Relaxed structures from a DFT study of NH2 adsorbed on bare α-quartz SiO2(0001), closed by siloxane bridges

They can include metastable forms and reference structures, such as a clean host or a free molecule. Learned potentials proposed many of the starting structures, and made any amorphous part.

A slab (H16NO77Si35, net moment 1 μB), relaxed in r2SCAN+rVV10 with the first 56 atoms held:
129
Lattice="12.8783 0 0 -6.4392 11.153 0 0 0 25" pbc="T T F"
O 4.898 0.035 5
H 0.004 0.703 5.009
O 0.299 1.628 5
H 8.283 2.296 5.009
O 8.578 3.221 5
H 3.683 3.89 5.009
O 3.978 4.815 5
H -0.916 5.483 5.009
O -0.621 6.408 5
H 7.363 7.076 5.009
O 7.658 8.001 5
H 2.764 8.669 5.009
O 3.058 9.595 5
H -1.836 10.263 5.009
H 6.634 0.006 5.192
H 2.035 1.599 5.192
H 10.314 3.192 5.192
H 5.714 4.786 5.192
H 1.115 6.379 5.192
H -3.485 7.972 5.192
H 4.794 9.565 5.192
O 7.541 0.274 5.441
O 2.942 1.867 5.441
O -1.658 3.46 5.441
O 6.621 5.053 5.441
O 2.022 6.647 5.441
O -2.578 8.24 5.441
O 5.701 9.833 5.441
Si 4.106 0.968 6.098
Si -0.493 2.562 6.098
Si 7.786 4.155 6.098
Si 3.187 5.748 6.098
Si -1.413 7.341 6.098
Si 6.866 8.935 6.098
Si 2.267 10.528 6.098
O 9.677 0.513 6.697
O 5.077 2.107 6.697
O 0.478 3.7 6.697
O 8.757 5.293 6.697
O 4.157 6.887 6.697
O -0.442 8.48 6.697
O -5.042 10.073 6.697
O -0.869 1.538 7.291
O 7.41 3.131 7.291
O 2.81 4.724 7.291
O -1.789 6.317 7.291
O 6.49 7.911 7.291
O 1.891 9.504 7.291
O -2.709 11.097 7.291
Si 10.744 0.739 7.89
Si 6.144 2.333 7.89
Si 1.545 3.926 7.89
Si -3.054 5.519 7.89
Si 5.224 7.113 7.89
Si 0.625 8.706 7.89
Si -3.974 10.299 7.89
O 6.543 0.88 8.458
O 1.946 2.474 8.457
O 10.222 4.066 8.457
O 5.621 5.66 8.458
O 1.032 7.254 8.454
O -3.576 8.846 8.456
O 4.706 10.44 8.457
O 10.15 1.573 9.132
O 5.553 3.168 9.134
O 0.953 4.761 9.133
O -3.644 6.354 9.134
O 4.634 7.948 9.134
O 0.035 9.54 9.134
O -4.563 11.134 9.134
Si 1.863 1.481 9.718
Si 10.138 3.073 9.719
Si 5.54 4.668 9.72
Si 0.943 6.263 9.714
Si -3.659 7.855 9.718
Si 4.622 9.448 9.719
Si 0.023 11.04 9.719
O 7.705 0.243 10.69
O 0.553 1.586 10.668
O 3.109 1.836 10.687
O 8.825 3.179 10.668
O -1.498 3.425 10.689
O 4.227 4.77 10.671
O 6.781 5.024 10.691
O -0.37 6.383 10.659
O 2.187 6.609 10.689
O 7.907 7.958 10.668
O -2.417 8.214 10.688
O 3.309 9.552 10.668
O 5.865 9.803 10.69
O -1.29 11.144 10.669
Si 7.832 0.32 12.305
Si 0.504 1.431 12.293
Si 3.233 1.908 12.301
Si 8.788 3.028 12.294
Si -1.367 3.502 12.307
Si 4.187 4.618 12.295
Si 6.911 5.097 12.306
Si -0.415 6.214 12.282
Si 2.31 6.692 12.302
Si 7.866 7.806 12.294
Si -2.289 8.284 12.303
Si 3.267 9.4 12.293
Si 5.992 9.877 12.305
Si -1.331 10.99 12.294
O 8.863 1.476 12.708
O 4.257 3.068 12.715
O -0.325 4.66 12.677
O 7.941 6.255 12.709
O 3.341 7.847 12.707
O -1.256 9.439 12.709
O -5.853 11.033 12.707
O -0.846 2.081 12.846
O -1.762 6.864 12.847
O 3.761 0.493 12.855
O 6.378 0.597 12.935
O 1.778 2.19 12.932
O 7.439 3.681 12.855
O 10.057 3.79 12.932
O 2.838 5.274 12.862
O 5.456 5.376 12.937
O 0.856 6.967 12.933
O 6.519 8.46 12.855
O -3.742 8.564 12.935
O 1.921 10.055 12.855
O 4.538 10.156 12.935
H 1.281 4.121 14.714
N 0.689 3.652 15.409
H 1.372 3.244 16.058

A slab (H16NO77Si35, net moment 1 μB), relaxed in r2SCAN+rVV10 with the first 56 atoms held:
129
Lattice="12.8783 0 0 -6.4392 11.153 0 0 0 25" pbc="T T F"
O 4.898 0.035 5
H 0.004 0.703 5.009
O 0.299 1.628 5
H 8.283 2.296 5.009
O 8.578 3.221 5
H 3.683 3.89 5.009
O 3.978 4.815 5
H -0.916 5.483 5.009
O -0.621 6.408 5
H 7.363 7.076 5.009
O 7.658 8.001 5
H 2.764 8.669 5.009
O 3.058 9.595 5
H -1.836 10.263 5.009
H 6.634 0.006 5.192
H 2.035 1.599 5.192
H 10.314 3.192 5.192
H 5.714 4.786 5.192
H 1.115 6.379 5.192
H -3.485 7.972 5.192
H 4.794 9.565 5.192
O 7.541 0.274 5.441
O 2.942 1.867 5.441
O -1.658 3.46 5.441
O 6.621 5.053 5.441
O 2.022 6.647 5.441
O -2.578 8.24 5.441
O 5.701 9.833 5.441
Si 4.106 0.968 6.098
Si -0.493 2.562 6.098
Si 7.786 4.155 6.098
Si 3.187 5.748 6.098
Si -1.413 7.341 6.098
Si 6.866 8.935 6.098
Si 2.267 10.528 6.098
O 9.677 0.513 6.697
O 5.077 2.107 6.697
O 0.478 3.7 6.697
O 8.757 5.293 6.697
O 4.157 6.887 6.697
O -0.442 8.48 6.697
O -5.042 10.073 6.697
O -0.869 1.538 7.291
O 7.41 3.131 7.291
O 2.81 4.724 7.291
O -1.789 6.317 7.291
O 6.49 7.911 7.291
O 1.891 9.504 7.291
O -2.709 11.097 7.291
Si 10.744 0.739 7.89
Si 6.144 2.333 7.89
Si 1.545 3.926 7.89
Si -3.054 5.519 7.89
Si 5.224 7.113 7.89
Si 0.625 8.706 7.89
Si -3.974 10.299 7.89
O 6.542 0.88 8.458
O 1.946 2.474 8.457
O 10.222 4.066 8.457
O 5.622 5.66 8.458
O 1.033 7.254 8.453
O -3.576 8.846 8.456
O 4.705 10.44 8.458
O 10.149 1.573 9.132
O 5.553 3.168 9.134
O 0.953 4.762 9.133
O -3.644 6.354 9.134
O 4.634 7.948 9.134
O 0.035 9.54 9.134
O -4.563 11.134 9.134
Si 1.863 1.481 9.718
Si 10.137 3.073 9.719
Si 5.54 4.668 9.719
Si 0.944 6.263 9.714
Si -3.659 7.855 9.718
Si 4.622 9.448 9.719
Si 0.022 11.04 9.719
O 7.704 0.242 10.69
O 0.553 1.586 10.669
O 3.108 1.837 10.689
O 8.824 3.179 10.667
O -1.499 3.424 10.689
O 4.227 4.77 10.67
O 6.782 5.025 10.691
O -0.371 6.384 10.656
O 2.186 6.61 10.69
O 7.907 7.958 10.669
O -2.417 8.214 10.689
O 3.309 9.551 10.669
O 5.865 9.803 10.69
O -1.29 11.144 10.669
Si 7.832 0.32 12.305
Si 0.504 1.431 12.294
Si 3.232 1.909 12.303
Si 8.787 3.028 12.294
Si -1.369 3.501 12.307
Si 4.187 4.619 12.294
Si 6.911 5.098 12.306
Si -0.416 6.215 12.279
Si 2.31 6.69 12.304
Si 7.865 7.805 12.294
Si -2.29 8.284 12.304
Si 3.267 9.4 12.294
Si 5.992 9.877 12.305
Si -1.332 10.991 12.294
O 8.863 1.476 12.707
O 4.258 3.068 12.714
O -0.327 4.661 12.674
O 7.942 6.254 12.709
O 3.339 7.847 12.709
O -1.257 9.44 12.71
O -5.852 11.032 12.706
O -0.845 2.081 12.847
O -1.761 6.865 12.848
O 3.76 0.494 12.854
O 6.377 0.597 12.935
O 1.778 2.192 12.934
O 7.438 3.681 12.855
O 10.056 3.79 12.932
O 2.839 5.274 12.861
O 5.456 5.377 12.936
O 0.855 6.965 12.934
O 6.518 8.46 12.855
O -3.743 8.563 12.935
O 1.92 10.055 12.855
O 4.538 10.156 12.935
H 1.19 3.785 14.785
N 0.364 3.939 15.374
H 0.529 4.875 15.763

A slab (H16NO77Si35, net moment 1 μB), relaxed in r2SCAN+rVV10 with the first 56 atoms held:
129
Lattice="12.8783 0 0 -6.4392 11.153 0 0 0 25" pbc="T T F"
O 4.898 0.035 5
H 0.004 0.703 5.009
O 0.299 1.628 5
H 8.283 2.296 5.009
O 8.578 3.221 5
H 3.683 3.89 5.009
O 3.978 4.815 5
H -0.916 5.483 5.009
O -0.621 6.408 5
H 7.363 7.076 5.009
O 7.658 8.001 5
H 2.764 8.669 5.009
O 3.058 9.595 5
H -1.836 10.263 5.009
H 6.634 0.006 5.192
H 2.035 1.599 5.192
H 10.314 3.192 5.192
H 5.714 4.786 5.192
H 1.115 6.379 5.192
H -3.485 7.972 5.192
H 4.794 9.565 5.192
O 7.541 0.274 5.441
O 2.942 1.867 5.441
O -1.658 3.46 5.441
O 6.621 5.053 5.441
O 2.022 6.647 5.441
O -2.578 8.24 5.441
O 5.701 9.833 5.441
Si 4.106 0.968 6.098
Si -0.493 2.562 6.098
Si 7.786 4.155 6.098
Si 3.187 5.748 6.098
Si -1.413 7.341 6.098
Si 6.866 8.935 6.098
Si 2.267 10.528 6.098
O 9.677 0.513 6.697
O 5.077 2.107 6.697
O 0.478 3.7 6.697
O 8.757 5.293 6.697
O 4.157 6.887 6.697
O -0.442 8.48 6.697
O -5.042 10.073 6.697
O -0.869 1.538 7.291
O 7.41 3.131 7.291
O 2.81 4.724 7.291
O -1.789 6.317 7.291
O 6.49 7.911 7.291
O 1.891 9.504 7.291
O -2.709 11.097 7.291
Si 10.744 0.739 7.89
Si 6.144 2.333 7.89
Si 1.545 3.926 7.89
Si -3.054 5.519 7.89
Si 5.224 7.113 7.89
Si 0.625 8.706 7.89
Si -3.974 10.299 7.89
O 6.543 0.881 8.459
O 1.945 2.473 8.455
O 10.225 4.067 8.458
O 5.628 5.662 8.456
O 1.02 7.252 8.455
O -3.572 8.848 8.458
O 4.705 10.44 8.457
O 10.157 1.575 9.135
O 5.552 3.17 9.132
O 0.956 4.76 9.135
O -3.644 6.354 9.133
O 4.632 7.947 9.133
O 0.036 9.541 9.135
O -4.571 11.132 9.131
Si 1.859 1.479 9.715
Si 10.143 3.075 9.72
Si 5.542 4.67 9.718
Si 0.941 6.261 9.717
Si -3.656 7.854 9.719
Si 4.622 9.447 9.718
Si 0.022 11.041 9.721
O 7.705 0.243 10.691
O 0.542 1.586 10.66
O 3.1 1.824 10.687
O 8.832 3.179 10.671
O -1.493 3.434 10.691
O 4.23 4.787 10.665
O 6.787 5.02 10.689
O -0.369 6.36 10.671
O 2.184 6.625 10.684
O 7.911 7.961 10.668
O -2.412 8.206 10.691
O 3.31 9.555 10.668
O 5.866 9.801 10.688
O -1.289 11.144 10.671
Si 7.831 0.318 12.306
Si 0.507 1.433 12.283
Si 3.236 1.911 12.303
Si 8.785 3.026 12.296
Si -1.368 3.505 12.306
Si 4.191 4.618 12.291
Si 6.91 5.098 12.305
Si -0.411 6.212 12.295
Si 2.315 6.693 12.298
Si 7.868 7.805 12.293
Si -2.286 8.284 12.306
Si 3.269 9.4 12.293
Si 5.994 9.877 12.303
Si -1.333 10.993 12.297
O 8.863 1.474 12.709
O 4.279 3.063 12.675
O -0.336 4.66 12.719
O 7.944 6.254 12.706
O 3.346 7.848 12.706
O -1.255 9.441 12.71
O -5.854 11.036 12.704
O 2.837 5.272 12.844
O 3.758 0.493 12.857
O 6.378 0.596 12.937
O -0.836 2.089 12.856
O 1.776 2.196 12.922
O 7.44 3.682 12.856
O 10.058 3.783 12.938
O 5.457 5.382 12.932
O -1.756 6.869 12.858
O 0.863 6.966 12.937
O 6.522 8.463 12.855
O -3.74 8.563 12.935
O 1.922 10.055 12.856
O 4.54 10.158 12.934
H 1.913 4.064 14.903
N 2.573 3.476 15.425
H 1.964 2.94 16.053

A slab (H16NO77Si35, net moment 1 μB), relaxed in r2SCAN+rVV10 with the first 56 atoms held:
129
Lattice="12.8783 0 0 -6.4392 11.153 0 0 0 25" pbc="T T F"
O 4.898 0.035 5
H 0.004 0.703 5.009
O 0.299 1.628 5
H 8.283 2.296 5.009
O 8.578 3.221 5
H 3.683 3.89 5.009
O 3.978 4.815 5
H -0.916 5.483 5.009
O -0.621 6.408 5
H 7.363 7.076 5.009
O 7.658 8.001 5
H 2.764 8.669 5.009
O 3.058 9.595 5
H -1.836 10.263 5.009
H 6.634 0.006 5.192
H 2.035 1.599 5.192
H 10.314 3.192 5.192
H 5.714 4.786 5.192
H 1.115 6.379 5.192
H -3.485 7.972 5.192
H 4.794 9.565 5.192
O 7.541 0.274 5.441
O 2.942 1.867 5.441
O -1.658 3.46 5.441
O 6.621 5.053 5.441
O 2.022 6.647 5.441
O -2.578 8.24 5.441
O 5.701 9.833 5.441
Si 4.106 0.968 6.098
Si -0.493 2.562 6.098
Si 7.786 4.155 6.098
Si 3.187 5.748 6.098
Si -1.413 7.341 6.098
Si 6.866 8.935 6.098
Si 2.267 10.528 6.098
O 9.677 0.513 6.697
O 5.077 2.107 6.697
O 0.478 3.7 6.697
O 8.757 5.293 6.697
O 4.157 6.887 6.697
O -0.442 8.48 6.697
O -5.042 10.073 6.697
O -0.869 1.538 7.291
O 7.41 3.131 7.291
O 2.81 4.724 7.291
O -1.789 6.317 7.291
O 6.49 7.911 7.291
O 1.891 9.504 7.291
O -2.709 11.097 7.291
Si 10.744 0.739 7.89
Si 6.144 2.333 7.89
Si 1.545 3.926 7.89
Si -3.054 5.519 7.89
Si 5.224 7.113 7.89
Si 0.625 8.706 7.89
Si -3.974 10.299 7.89
O 6.54 0.88 8.458
O 1.948 2.475 8.457
O 10.223 4.067 8.459
O 5.621 5.66 8.458
O 1.034 7.254 8.45
O -3.576 8.846 8.457
O 4.705 10.439 8.456
O 10.151 1.574 9.132
O 5.553 3.168 9.134
O 0.953 4.761 9.133
O -3.645 6.355 9.133
O 4.632 7.947 9.133
O 0.035 9.539 9.135
O -4.562 11.134 9.134
Si 1.864 1.482 9.717
Si 10.138 3.074 9.721
Si 5.539 4.668 9.72
Si 0.944 6.263 9.711
Si -3.659 7.854 9.719
Si 4.62 9.447 9.718
Si 0.02 11.04 9.719
O 7.702 0.242 10.69
O 0.551 1.586 10.664
O 3.105 1.838 10.692
O 8.821 3.178 10.666
O -1.502 3.425 10.695
O 4.226 4.769 10.671
O 6.78 5.027 10.691
O -0.372 6.386 10.652
O 2.186 6.611 10.688
O 7.907 7.957 10.67
O -2.418 8.214 10.69
O 3.307 9.553 10.668
O 5.864 9.799 10.688
O -1.293 11.143 10.669
Si 7.83 0.321 12.305
Si 0.5 1.429 12.288
Si 3.226 1.91 12.306
Si 8.785 3.029 12.293
Si -1.371 3.5 12.315
Si 4.184 4.619 12.296
Si 6.909 5.096 12.306
Si -0.415 6.215 12.274
Si 2.309 6.692 12.302
Si 7.864 7.803 12.294
Si -2.291 8.283 12.305
Si 3.265 9.402 12.293
Si 5.991 9.876 12.303
Si -1.335 10.992 12.294
O 8.861 1.477 12.708
O 4.253 3.069 12.718
O -0.323 4.66 12.668
O 7.939 6.253 12.711
O 3.338 7.849 12.708
O -1.261 9.44 12.712
O -5.852 11.03 12.701
O -0.85 2.075 12.842
O -1.76 6.864 12.848
O 3.757 0.495 12.856
O 6.375 0.597 12.935
O 1.77 2.19 12.936
O 7.434 3.679 12.853
O 10.052 3.793 12.932
O 2.838 5.277 12.86
O 5.454 5.376 12.937
O 0.853 6.968 12.93
O 6.517 8.459 12.856
O -3.744 8.56 12.938
O 1.919 10.057 12.855
O 4.538 10.156 12.934
H 0.751 3.722 15.133
N -0.229 3.9 15.383
H -0.189 4.822 15.834

A slab (H16NO77Si35, net moment 1 μB), relaxed in r2SCAN+rVV10 with the first 56 atoms held:
129
Lattice="12.8783 0 0 -6.4392 11.153 0 0 0 25" pbc="T T F"
O 4.9 0.04 5
H 0 0.7 5.01
O 0.3 1.63 5
H 8.28 2.3 5.01
O 8.58 3.22 5
H 3.68 3.89 5.01
O 3.98 4.82 5
H -0.92 5.48 5.01
O -0.62 6.41 5
H 7.36 7.08 5.01
O 7.66 8 5
H 2.76 8.67 5.01
O 3.06 9.6 5
H -1.84 10.26 5.01
H 6.63 0.01 5.19
H 2.04 1.6 5.19
H 10.31 3.19 5.19
H 5.71 4.79 5.19
H 1.12 6.38 5.19
H -3.48 7.97 5.19
H 4.79 9.56 5.19
O 7.54 0.27 5.44
O 2.94 1.87 5.44
O -1.66 3.46 5.44
O 6.62 5.05 5.44
O 2.02 6.65 5.44
O -2.58 8.24 5.44
O 5.7 9.83 5.44
Si 4.11 0.97 6.1
Si -0.49 2.56 6.1
Si 7.79 4.16 6.1
Si 3.19 5.75 6.1
Si -1.41 7.34 6.1
Si 6.87 8.94 6.1
Si 2.27 10.53 6.1
O 9.68 0.51 6.7
O 5.08 2.11 6.7
O 0.48 3.7 6.7
O 8.76 5.29 6.7
O 4.16 6.89 6.7
O -0.44 8.48 6.7
O -5.04 10.07 6.7
O -0.87 1.54 7.29
O 7.41 3.13 7.29
O 2.81 4.72 7.29
O -1.79 6.32 7.29
O 6.49 7.91 7.29
O 1.89 9.5 7.29
O -2.71 11.1 7.29
Si 10.74 0.74 7.89
Si 6.14 2.33 7.89
Si 1.54 3.93 7.89
Si -3.05 5.52 7.89
Si 5.22 7.11 7.89
Si 0.62 8.71 7.89
Si -3.97 10.3 7.89
O 6.543 0.879 8.457
O 1.94 2.479 8.462
O 10.232 4.07 8.46
O 5.617 5.656 8.454
O 1.02 7.258 8.46
O -3.564 8.85 8.458
O 4.703 10.442 8.459
O 10.151 1.578 9.133
O 5.544 3.162 9.132
O 0.951 4.767 9.133
O -3.643 6.356 9.132
O 4.634 7.947 9.135
O 0.032 9.544 9.135
O -4.563 11.137 9.131
Si 1.861 1.482 9.72
Si 10.144 3.077 9.72
Si 5.533 4.663 9.715
Si 0.94 6.265 9.72
Si -3.654 7.856 9.719
Si 4.622 9.448 9.72
Si 0.022 11.043 9.722
O 7.706 0.247 10.69
O 0.55 1.584 10.671
O 3.105 1.836 10.691
O 8.833 3.185 10.671
O -1.491 3.429 10.693
O 4.223 4.773 10.667
O 6.781 5.009 10.681
O -0.371 6.365 10.672
O 2.184 6.619 10.691
O 7.911 7.968 10.664
O -2.409 8.204 10.691
O 3.309 9.553 10.669
O 5.864 9.805 10.69
O -1.289 11.149 10.672
Si 7.832 0.32 12.306
Si 0.509 1.429 12.296
Si 3.233 1.911 12.306
Si 8.788 3.029 12.295
Si -1.363 3.503 12.307
Si 4.186 4.621 12.292
Si 6.911 5.099 12.293
Si -0.412 6.215 12.296
Si 2.312 6.694 12.307
Si 7.869 7.811 12.291
Si -2.288 8.287 12.307
Si 3.268 9.401 12.294
Si 5.992 9.876 12.306
Si -1.331 10.993 12.297
O 8.863 1.478 12.71
O 4.264 3.07 12.708
O -0.338 4.664 12.715
O 7.951 6.252 12.679
O 3.343 7.85 12.71
O -1.251 9.441 12.707
O -5.854 11.032 12.71
O 3.762 0.496 12.858
O 6.379 0.6 12.937
O -0.837 2.088 12.858
O 1.779 2.191 12.936
O 7.445 3.689 12.86
O 10.061 3.786 12.94
O 2.841 5.277 12.856
O 5.46 5.38 12.927
O -1.761 6.867 12.859
O 0.858 6.973 12.937
O 6.516 8.456 12.85
O -3.742 8.574 12.927
O 1.922 10.058 12.856
O 4.538 10.159 12.935
H -3.181 5.8 14.696
N 9.068 6.192 15.405
H 8.602 5.359 15.784
